Relaxed surfaces of NaAlSi (P4/nmm)

Miller indices refer to the conventional cell with roughly a = 4.1 Å, c = 7.3 Å. A slab's termination, or an adsorbate's site, needn't be the most stable one. Unless it was free, the lattice is the bulk crystal's, which may come from another functional.

A (001) slab (2 Al, 2 Na and 2 Si atoms), relaxed in RPBE:
6
Lattice="4.1728 0 0 0 4.1728 0 0 0 20.2319" pbc="T T F"
Na 3.13 3.13 7.482
Si 1.043 1.043 8.553
Al 3.13 1.043 10.116
Al 1.043 3.13 10.116
Si 3.13 3.13 11.679
Na 1.043 1.043 12.75

A (001) slab with H added as an adsorbate (4 Al, 1 H, 4 Na and 4 Si atoms), relaxed in RPBE with the first 8 atoms held:
13
Lattice="4.1728 4.1728 0 -4.1728 4.1728 0 0 0 20.2319" pbc="T T F"
Na -1.043 3.13 6.232
Na 3.13 3.13 6.232
Si 1.043 1.043 7.303
Si 1.043 5.216 7.303
Al -1.043 1.043 8.866
Al -3.13 3.13 8.866
Al 1.043 3.13 8.866
Al -1.043 5.216 8.866
Si 3.129 3.129 10.292
Si -1.044 3.13 10.451
Na -3.126 5.216 11.418
Na 1.048 5.213 11.417
H 3.114 3.134 11.86

A (001) slab with OH added as an adsorbate (4 Al, 1 H, 4 Na, 1 O and 4 Si atoms), relaxed in RPBE with the first 8 atoms held:
14
Lattice="4.1728 4.1728 0 -4.1728 4.1728 0 0 0 20.2319" pbc="T T F"
Na -1.043 3.13 6.232
Na 3.13 3.13 6.232
Si 1.043 1.043 7.303
Si 1.043 5.216 7.303
Al -1.043 1.043 8.866
Al -3.13 3.13 8.866
Al 1.043 3.13 8.866
Al -1.043 5.216 8.866
Si -1.043 3.117 10.301
Si -1.043 7.276 10.466
Na 0.914 1.13 11.563
Na 1.173 5.303 11.564
O -1.043 2.576 12.079
H -1.044 3.336 12.695

A (001) slab with OH added as an adsorbate (4 Al, 1 H, 4 Na, 1 O and 4 Si atoms), relaxed in RPBE with the first 8 atoms held:
14
Lattice="4.1728 4.1728 0 -4.1728 4.1728 0 0 0 20.2319" pbc="T T F"
Na -1.043 3.13 6.232
Na 3.13 3.13 6.232
Si 1.043 1.043 7.303
Si 1.043 5.216 7.303
Al -1.043 1.043 8.866
Al -3.13 3.13 8.866
Al 1.043 3.13 8.866
Al -1.043 5.216 8.866
Si 3.132 3.132 10.293
Si -1.059 3.114 10.467
Na 0.995 5.168 11.528
Na 1.167 1.167 11.561
O 2.841 2.841 12.081
H 3.387 3.387 12.678

A (001) slab with OH added as an adsorbate (4 Al, 1 H, 4 Na, 1 O and 4 Si atoms), relaxed in RPBE with the first 8 atoms held:
14
Lattice="4.1728 4.1728 0 -4.1728 4.1728 0 0 0 20.2319" pbc="T T F"
Na -1.043 3.13 6.232
Na 3.13 3.13 6.232
Si 1.043 1.043 7.303
Si 1.043 5.216 7.303
Al -1.043 1.043 8.866
Al -3.13 3.13 8.866
Al 1.043 3.13 8.866
Al -1.043 5.216 8.866
Si -1.012 3.13 10.391
Si 3.102 3.13 10.393
Na -3.113 4.875 12.223
Na 1.06 5.557 12.223
O -3.106 3.13 13.54
H -3.113 3.13 14.507

A (001) slab with OH added as an adsorbate (4 Al, 1 H, 4 Na, 1 O and 4 Si atoms), relaxed in RPBE with the first 8 atoms held:
14
Lattice="4.1728 4.1728 0 -4.1728 4.1728 0 0 0 20.2319" pbc="T T F"
Na -1.043 3.13 6.232
Na 3.13 3.13 6.232
Si 1.043 1.043 7.303
Si 1.043 5.216 7.303
Al -1.043 1.043 8.866
Al -3.13 3.13 8.866
Al 1.043 3.13 8.866
Al -1.043 5.216 8.866
Si 3.13 3.13 10.303
Si -1.043 3.13 10.463
Na 1.043 1.043 11.519
Na 1.043 5.216 11.519
O 3.13 3.13 12.103
H 3.13 3.13 13.076
